Relaxed structures from a DFT study of these cases:
- bis(ethylcyclopentadienyl)ruthenium adsorbed on a full inhibitor layer of chlorotrimethylsilane (bound by SiMe3Cl → SiC3H8Cl* + ½ H2; 1.9 per nm²) on bare Ru(0001)
- the reaction Ru(EtCp)2 → C14H17Ru* + H* (by C-H scission; Ru(EtCp)2 = bis(ethylcyclopentadienyl)ruthenium) at a full inhibitor layer of chlorotrimethylsilane (bound by SiMe3Cl → SiC3H8Cl* + ½ H2; 1.9 per nm²) on bare Ru(0001)
- bis(ethylcyclopentadienyl)ruthenium adsorbed on a full inhibitor layer of chlorotrimethylsilane (bound by SiMe3Cl → SiC3H8Cl* + ½ H2; 1.9 per nm²), less one molecule per cell, on bare Ru(0001)
- the reaction Ru(EtCp)2 → C14H17Ru* + H* (by C-H scission; Ru(EtCp)2 = bis(ethylcyclopentadienyl)ruthenium) at a full inhibitor layer of chlorotrimethylsilane (bound by SiMe3Cl → SiC3H8Cl* + ½ H2; 1.9 per nm²), less one molecule per cell, on bare Ru(0001)

They can include metastable forms and reference structures, such as a clean host or a free molecule. Learned potentials proposed many of the starting structures, and made any amorphous part.

A slab (C20Cl2H34Ru101Si2), relaxed in r2SCAN+rVV10 with the first 50 atoms held:
159
Lattice="13.485 0 0 -6.7425 11.6784 0 0 0 27.5" pbc="T T F"
Ru 0 1.557 6
Ru 2.697 1.557 6
Ru 5.394 1.557 6
Ru 8.091 1.557 6
Ru 10.788 1.557 6
Ru -1.349 3.893 6
Ru 1.348 3.893 6
Ru 4.045 3.893 6
Ru 6.742 3.893 6
Ru 9.439 3.893 6
Ru -2.697 6.229 6
Ru 0 6.229 6
Ru 2.697 6.229 6
Ru 5.394 6.229 6
Ru 8.091 6.229 6
Ru -4.046 8.564 6
Ru -1.349 8.564 6
Ru 1.348 8.564 6
Ru 4.045 8.564 6
Ru 6.742 8.564 6
Ru -5.394 10.9 6
Ru -2.697 10.9 6
Ru 0 10.9 6
Ru 2.697 10.9 6
Ru 5.394 10.9 6
Ru 1.348 0.779 8.126
Ru 4.045 0.779 8.126
Ru 6.742 0.779 8.126
Ru 9.439 0.779 8.126
Ru 12.136 0.779 8.126
Ru 0 3.114 8.126
Ru 2.697 3.114 8.126
Ru 5.394 3.114 8.126
Ru 8.091 3.114 8.126
Ru 10.788 3.114 8.126
Ru -1.349 5.45 8.126
Ru 1.348 5.45 8.126
Ru 4.045 5.45 8.126
Ru 6.742 5.45 8.126
Ru 9.439 5.45 8.126
Ru -2.697 7.786 8.126
Ru 0 7.786 8.126
Ru 2.697 7.786 8.126
Ru 5.394 7.786 8.126
Ru 8.091 7.786 8.126
Ru -4.046 10.121 8.126
Ru -1.349 10.121 8.126
Ru 1.348 10.121 8.126
Ru 4.045 10.121 8.126
Ru 6.742 10.121 8.126
Ru 0.001 1.559 10.247
Ru 10.791 1.564 10.213
Ru 1.35 3.899 10.215
Ru 6.742 3.897 10.244
Ru -0.003 6.218 10.24
Ru 5.409 6.218 10.202
Ru 8.082 6.224 10.233
Ru -4.03 8.564 10.241
Ru -1.358 8.56 10.245
Ru -2.691 10.897 10.25
Ru 0.014 10.908 10.202
Ru 5.395 1.543 10.256
Ru 2.692 1.551 10.256
Ru 8.076 1.571 10.267
Ru -1.35 3.903 10.254
Ru 4.046 3.88 10.253
Ru 9.453 3.893 10.257
Ru -2.691 6.224 10.27
Ru 2.7 6.233 10.266
Ru 1.346 8.582 10.26
Ru 4.052 8.568 10.273
Ru 6.723 8.562 10.254
Ru -5.388 10.901 10.268
Ru 2.688 10.885 10.251
Ru 5.397 10.877 10.267
Ru 1.364 0.783 12.297
Ru 4.009 0.812 12.297
Ru 6.73 0.804 12.335
Ru 9.45 0.807 12.272
Ru 12.118 0.785 12.271
Ru 2.723 3.096 12.284
Ru 5.383 3.067 12.286
Ru 10.787 3.122 12.328
Ru 8.107 3.155 12.331
Ru 1.295 5.428 12.28
Ru 4.036 5.413 12.309
Ru 6.723 5.436 12.327
Ru 9.448 5.468 12.299
Ru -2.672 7.785 12.301
Ru -0.036 7.785 12.27
Ru 2.64 7.792 12.337
Ru 8.124 7.783 12.287
Ru -4.041 10.113 12.321
Ru 1.299 10.119 12.326
Ru 6.78 10.098 12.313
Ru -0.01 3.057 12.36
Ru 5.402 7.738 12.414
Ru -1.348 10.128 12.389
Ru 4.025 10.167 12.435
Ru -1.371 5.484 12.545
C 5.454 6.167 13.781
C -0.105 10.906 13.996
H 4.408 5.62 14.062
Cl 10.74 0.131 14.238
C 0.85 3.954 14.19
H 6.689 0.324 14.296
C 0.179 5.277 14.28
H 1.951 7.453 14.257
Si 4.326 8.628 14.263
Cl -5.33 9.299 14.284
H 0.81 10.38 14.381
C -0.124 2.913 14.524
H 1.901 3.828 14.475
Ru 10.137 4.216 14.488
H 1.191 1.202 14.562
H 7.176 3.697 14.62
H 0.691 6.127 14.72
Si -1.768 10.233 14.667
H 5.833 6.2 14.81
C -1.161 5.027 14.869
H 7.995 6.273 14.914
C 2.741 7.817 14.954
H 4.098 0.847 15.114
C -1.311 3.597 15.112
H -0.415 0.9 15.217
C 0.38 1.646 15.181
C 8.039 4.035 15.185
H 8.497 1.25 15.303
C 8.424 5.405 15.389
H -0.751 8.111 15.428
H -1.494 5.776 15.575
H 3.01 6.95 15.566
H -2.504 8.072 15.594
H 2.239 8.567 15.573
C -2.685 11.557 15.625
C -1.619 8.699 15.738
H 5.92 9.928 15.706
H -3.737 11.284 15.733
C 5.146 9.18 15.869
C 8.853 3.202 16.026
H -1.545 3.242 16.111
C 8.625 1.749 16.267
C 9.459 5.42 16.352
H 5.607 8.315 16.357
H 4.393 9.589 16.548
C 0.948 1.879 16.583
H 6.495 1.908 16.643
H 1.803 2.558 16.555
H -2.253 11.67 16.625
H 9.511 1.307 16.733
C 9.719 4.082 16.738
H -3.509 6.299 16.709
H -1.533 8.942 16.802
H 1.279 0.939 17.028
C 7.386 1.506 17.131
H 0.195 2.316 17.244
H 7.229 0.436 17.286
H 10.465 3.772 17.455
H 7.479 1.985 18.108

A slab (C6Cl2H16Ru100Si2), relaxed in r2SCAN+rVV10 with the first 50 atoms held:
126
Lattice="13.485 0 0 -6.7425 11.6784 0 0 0 25" pbc="T T F"
Ru 0 1.557 6
Ru 2.697 1.557 6
Ru 5.394 1.557 6
Ru 8.091 1.557 6
Ru 10.788 1.557 6
Ru -1.349 3.893 6
Ru 1.348 3.893 6
Ru 4.045 3.893 6
Ru 6.742 3.893 6
Ru 9.439 3.893 6
Ru -2.697 6.229 6
Ru 0 6.229 6
Ru 2.697 6.229 6
Ru 5.394 6.229 6
Ru 8.091 6.229 6
Ru -4.046 8.564 6
Ru -1.349 8.564 6
Ru 1.348 8.564 6
Ru 4.045 8.564 6
Ru 6.742 8.564 6
Ru -5.394 10.9 6
Ru -2.697 10.9 6
Ru 0 10.9 6
Ru 2.697 10.9 6
Ru 5.394 10.9 6
Ru 1.348 0.779 8.126
Ru 4.045 0.779 8.126
Ru 6.742 0.779 8.126
Ru 9.439 0.779 8.126
Ru 12.136 0.779 8.126
Ru 0 3.114 8.126
Ru 2.697 3.114 8.126
Ru 5.394 3.114 8.126
Ru 8.091 3.114 8.126
Ru 10.788 3.114 8.126
Ru -1.349 5.45 8.126
Ru 1.348 5.45 8.126
Ru 4.045 5.45 8.126
Ru 6.742 5.45 8.126
Ru 9.439 5.45 8.126
Ru -2.697 7.786 8.126
Ru 0 7.786 8.126
Ru 2.697 7.786 8.126
Ru 5.394 7.786 8.126
Ru 8.091 7.786 8.126
Ru -4.046 10.121 8.126
Ru -1.349 10.121 8.126
Ru 1.348 10.121 8.126
Ru 4.045 10.121 8.126
Ru 6.742 10.121 8.126
Ru 10.793 1.567 10.242
Ru -1.351 3.892 10.249
Ru 1.344 3.896 10.248
Ru 6.741 3.904 10.248
Ru 0.004 6.226 10.243
Ru 5.409 6.226 10.202
Ru -4.033 8.562 10.239
Ru -1.356 8.563 10.248
Ru 0.011 10.903 10.202
Ru 5.392 1.546 10.263
Ru 0.007 1.561 10.253
Ru 2.693 1.553 10.258
Ru 8.079 1.565 10.252
Ru 4.043 3.886 10.256
Ru 9.441 3.896 10.255
Ru -2.702 6.227 10.255
Ru 2.699 6.226 10.266
Ru 8.086 6.222 10.25
Ru 1.349 8.578 10.259
Ru 4.054 8.567 10.282
Ru 6.724 8.557 10.257
Ru -5.392 10.907 10.256
Ru -2.692 10.896 10.255
Ru 2.693 10.89 10.253
Ru 5.394 10.893 10.263
Ru 1.352 0.818 12.297
Ru 4.007 0.816 12.302
Ru 6.742 0.794 12.329
Ru 9.454 0.817 12.286
Ru 12.141 0.807 12.309
Ru 0.007 3.126 12.296
Ru 2.692 3.1 12.298
Ru 5.39 3.073 12.295
Ru 8.074 3.136 12.297
Ru 10.785 3.161 12.295
Ru 1.323 5.42 12.289
Ru 4.04 5.405 12.317
Ru 9.434 5.436 12.305
Ru -1.344 5.46 12.305
Ru -2.67 7.746 12.301
Ru -0.03 7.748 12.279
Ru 8.122 7.792 12.304
Ru -4.053 10.121 12.315
Ru 1.304 10.122 12.326
Ru 6.78 10.111 12.313
Ru 6.786 5.4 12.378
Ru 5.408 7.736 12.418
Ru 2.635 7.775 12.359
Ru -1.355 10.119 12.382
Ru 4.024 10.175 12.436
C 5.485 6.158 13.775
C -0.086 10.882 13.977
H 4.47 5.6 14.083
Cl 10.752 0.179 14.248
H 1.877 7.248 14.246
Si 4.242 8.589 14.243
H 6.717 0.29 14.304
Cl -5.358 9.324 14.262
H 0.825 10.342 14.359
Si -1.728 10.174 14.682
H 5.937 6.19 14.774
C 2.665 7.706 14.896
H 4.124 0.788 15.094
H -0.817 7.955 15.325
H 3.004 6.874 15.521
H 2.131 8.437 15.51
C -2.64 11.508 15.624
H 5.834 9.829 15.725
C -1.525 8.663 15.763
H -3.688 11.239 15.771
H -2.481 8.143 15.869
C 5.006 9.138 15.869
H 5.375 8.258 16.405
H 4.249 9.619 16.494
H -2.181 11.648 16.608
H -1.183 8.942 16.765

A slab (C6Cl2H16Ru100Si2), relaxed in r2SCAN+rVV10 with the first 50 atoms held:
126
Lattice="13.485 0 0 -6.7425 11.6784 0 0 0 25" pbc="T T F"
Ru 0 1.557 6
Ru 2.697 1.557 6
Ru 5.394 1.557 6
Ru 8.091 1.557 6
Ru 10.788 1.557 6
Ru -1.349 3.893 6
Ru 1.348 3.893 6
Ru 4.045 3.893 6
Ru 6.742 3.893 6
Ru 9.439 3.893 6
Ru -2.697 6.229 6
Ru 0 6.229 6
Ru 2.697 6.229 6
Ru 5.394 6.229 6
Ru 8.091 6.229 6
Ru -4.046 8.564 6
Ru -1.349 8.564 6
Ru 1.348 8.564 6
Ru 4.045 8.564 6
Ru 6.742 8.564 6
Ru -5.394 10.9 6
Ru -2.697 10.9 6
Ru 0 10.9 6
Ru 2.697 10.9 6
Ru 5.394 10.9 6
Ru 1.348 0.779 8.126
Ru 4.045 0.779 8.126
Ru 6.742 0.779 8.126
Ru 9.439 0.779 8.126
Ru 12.136 0.779 8.126
Ru 0 3.114 8.126
Ru 2.697 3.114 8.126
Ru 5.394 3.114 8.126
Ru 8.091 3.114 8.126
Ru 10.788 3.114 8.126
Ru -1.349 5.45 8.126
Ru 1.348 5.45 8.126
Ru 4.045 5.45 8.126
Ru 6.742 5.45 8.126
Ru 9.439 5.45 8.126
Ru -2.697 7.786 8.126
Ru 0 7.786 8.126
Ru 2.697 7.786 8.126
Ru 5.394 7.786 8.126
Ru 8.091 7.786 8.126
Ru -4.046 10.121 8.126
Ru -1.349 10.121 8.126
Ru 1.348 10.121 8.126
Ru 4.045 10.121 8.126
Ru 6.742 10.121 8.126
Ru 10.791 1.571 10.245
Ru 1.348 3.895 10.242
Ru 4.043 3.895 10.249
Ru 9.442 3.897 10.248
Ru 0.002 6.228 10.245
Ru 5.397 6.215 10.2
Ru -5.398 10.906 10.209
Ru 0.003 10.909 10.19
Ru 5.393 10.89 10.245
Ru 5.397 1.542 10.258
Ru 0.007 1.572 10.256
Ru 2.692 1.559 10.259
Ru 8.085 1.554 10.266
Ru -1.344 3.896 10.259
Ru 6.749 3.896 10.252
Ru -2.697 6.225 10.258
Ru 2.706 6.228 10.263
Ru 8.089 6.227 10.255
Ru -4.035 8.581 10.279
Ru -1.343 8.569 10.25
Ru 1.351 8.562 10.252
Ru 4.055 8.559 10.257
Ru 6.742 8.559 10.255
Ru -2.7 10.89 10.286
Ru 2.698 10.895 10.265
Ru 1.356 0.805 12.311
Ru 4.037 0.835 12.302
Ru 9.477 0.801 12.305
Ru 12.113 0.807 12.286
Ru 0.016 3.141 12.298
Ru 2.716 3.117 12.296
Ru 5.404 3.058 12.297
Ru 8.083 3.121 12.298
Ru 10.783 3.16 12.298
Ru -1.325 5.431 12.291
Ru 4.032 5.429 12.329
Ru 6.759 5.444 12.344
Ru 9.427 5.427 12.295
Ru 1.343 5.454 12.302
Ru 0.04 7.731 12.29
Ru 2.661 7.796 12.3
Ru 8.1 7.763 12.29
Ru 1.354 10.106 12.32
Ru 4.05 10.123 12.317
Ru 6.761 10.114 12.296
Ru 6.749 0.846 12.382
Ru -2.691 7.752 12.359
Ru 5.403 7.785 12.395
Ru -1.323 10.112 12.42
Ru -4.059 10.113 12.47
C 0.009 10.979 13.74
C 5.355 6.249 13.95
H 0.991 10.323 14.054
Cl -5.544 11.037 14.239
Cl 10.81 0.072 14.268
H 4.437 5.64 14.263
H -2.645 6.866 14.323
Si -2.572 9.536 14.291
H 6.272 5.733 14.358
Si 5.113 7.997 14.698
H -0.216 11.337 14.75
H 2.656 7.654 15.003
C -2.588 7.757 14.989
H 7.457 8.277 15.466
H -1.662 7.617 15.557
C 3.462 8.133 15.571
H -2.647 11.652 15.609
H -3.453 7.669 15.653
H 3.189 9.182 15.71
C -2.634 10.586 15.846
C 6.47 8.461 15.896
H 6.409 9.518 16.161
H -3.526 10.35 16.431
H -1.761 10.374 16.471
H 3.516 7.658 16.556
H 6.364 7.875 16.814

A slab (C20Cl2H34Ru101Si2), relaxed in r2SCAN+rVV10 with the first 50 atoms held:
159
Lattice="13.485 0 0 -6.7425 11.6784 0 0 0 27.5" pbc="T T F"
Ru 0 1.557 6
Ru 2.697 1.557 6
Ru 5.394 1.557 6
Ru 8.091 1.557 6
Ru 10.788 1.557 6
Ru -1.349 3.893 6
Ru 1.348 3.893 6
Ru 4.045 3.893 6
Ru 6.742 3.893 6
Ru 9.439 3.893 6
Ru -2.697 6.229 6
Ru 0 6.229 6
Ru 2.697 6.229 6
Ru 5.394 6.229 6
Ru 8.091 6.229 6
Ru -4.046 8.564 6
Ru -1.349 8.564 6
Ru 1.348 8.564 6
Ru 4.045 8.564 6
Ru 6.742 8.564 6
Ru -5.394 10.9 6
Ru -2.697 10.9 6
Ru 0 10.9 6
Ru 2.697 10.9 6
Ru 5.394 10.9 6
Ru 1.348 0.779 8.126
Ru 4.045 0.779 8.126
Ru 6.742 0.779 8.126
Ru 9.439 0.779 8.126
Ru 12.136 0.779 8.126
Ru 0 3.114 8.126
Ru 2.697 3.114 8.126
Ru 5.394 3.114 8.126
Ru 8.091 3.114 8.126
Ru 10.788 3.114 8.126
Ru -1.349 5.45 8.126
Ru 1.348 5.45 8.126
Ru 4.045 5.45 8.126
Ru 6.742 5.45 8.126
Ru 9.439 5.45 8.126
Ru -2.697 7.786 8.126
Ru 0 7.786 8.126
Ru 2.697 7.786 8.126
Ru 5.394 7.786 8.126
Ru 8.091 7.786 8.126
Ru -4.046 10.121 8.126
Ru -1.349 10.121 8.126
Ru 1.348 10.121 8.126
Ru 4.045 10.121 8.126
Ru 6.742 10.121 8.126
Ru 2.69 1.543 10.246
Ru 0.008 1.564 10.24
Ru 10.792 1.565 10.213
Ru 1.34 3.899 10.23
Ru 6.741 3.895 10.237
Ru 0.006 6.229 10.229
Ru 5.41 6.222 10.214
Ru 8.087 6.222 10.241
Ru -1.355 8.549 10.236
Ru -4.023 8.567 10.238
Ru 6.721 8.563 10.25
Ru -2.697 10.896 10.248
Ru 0.012 10.903 10.203
Ru 5.402 1.548 10.256
Ru 8.081 1.563 10.262
Ru -1.353 3.9 10.268
Ru 4.034 3.885 10.25
Ru 9.436 3.874 10.264
Ru -2.683 6.224 10.277
Ru 2.717 6.243 10.253
Ru 1.343 8.581 10.255
Ru 4.05 8.572 10.275
Ru -5.385 10.903 10.262
Ru 2.69 10.886 10.262
Ru 5.398 10.884 10.264
Ru 1.359 0.789 12.283
Ru 4.001 0.804 12.296
Ru 6.73 0.765 12.349
Ru 9.471 0.813 12.276
Ru 12.147 0.799 12.278
Ru 0.004 3.084 12.328
Ru 2.72 3.078 12.274
Ru 5.355 3.077 12.299
Ru 10.781 3.135 12.335
Ru 4.035 5.413 12.308
Ru 9.491 5.447 12.29
Ru 1.35 5.453 12.281
Ru 6.698 5.454 12.334
Ru -2.664 7.797 12.296
Ru -0.027 7.79 12.264
Ru 2.63 7.793 12.34
Ru 8.111 7.809 12.269
Ru -4.039 10.116 12.349
Ru 1.285 10.124 12.33
Ru 6.779 10.108 12.306
Ru 8.058 3.219 12.45
Ru 5.393 7.756 12.415
Ru -1.337 10.116 12.361
Ru 4.024 10.193 12.443
Ru -1.36 5.461 12.499
H 6.745 2.299 13.358
C 5.422 6.198 13.783
C -0.195 10.807 14.044
C 0.212 4.799 14.078
H 4.389 5.653 14.075
Cl 10.897 0.145 14.237
H 1.284 5.202 14.174
Si 4.241 8.607 14.246
H 8.131 6.266 14.27
H 1.846 7.379 14.274
Cl -5.367 9.304 14.283
H 6.625 0.205 14.35
H 2.192 2.884 14.433
C 0.082 3.362 14.448
C 8.396 4.001 14.361
H 0.635 10.236 14.512
Ru 10.568 4.429 14.647
Si -2.01 10.341 14.577
H 8.556 1.227 14.843
C 8.529 5.394 14.776
H 5.853 6.201 14.792
H 4.136 1.088 14.942
C -0.763 5.56 14.873
C 2.652 7.772 14.935
H -0.679 6.629 15.016
H 1.168 1.62 15.096
C 1.303 2.71 15.08
H -2.58 7.989 15.248
C -1.133 3.342 15.339
C 4.001 0.141 15.479
C 8.882 3.224 15.487
H 2.959 6.924 15.557
H 2.163 8.528 15.556
H -3.813 11.667 15.624
C -2.155 8.867 15.743
H 5.863 9.82 15.726
C 8.623 1.788 15.776
H -1.343 2.45 15.92
C -1.298 4.674 15.877
C 5.039 9.124 15.872
H 6.477 2.064 15.954
C 9.172 5.462 16.04
H -1.164 8.593 16.117
H 9.441 1.358 16.359
H 5.425 8.233 16.38
H 4.474 0.237 16.463
C 7.303 1.658 16.544
C 1.656 3.223 16.478
C 9.378 4.125 16.476
H 1.786 4.308 16.473
H 4.295 9.587 16.526
H 9.423 6.368 16.573
H -2.786 9.117 16.6
H 7.085 0.61 16.762
H 2.589 2.771 16.821
H -1.545 4.979 16.887
H 0.874 2.983 17.2
H 9.82 3.822 17.415
H 7.339 2.206 17.488
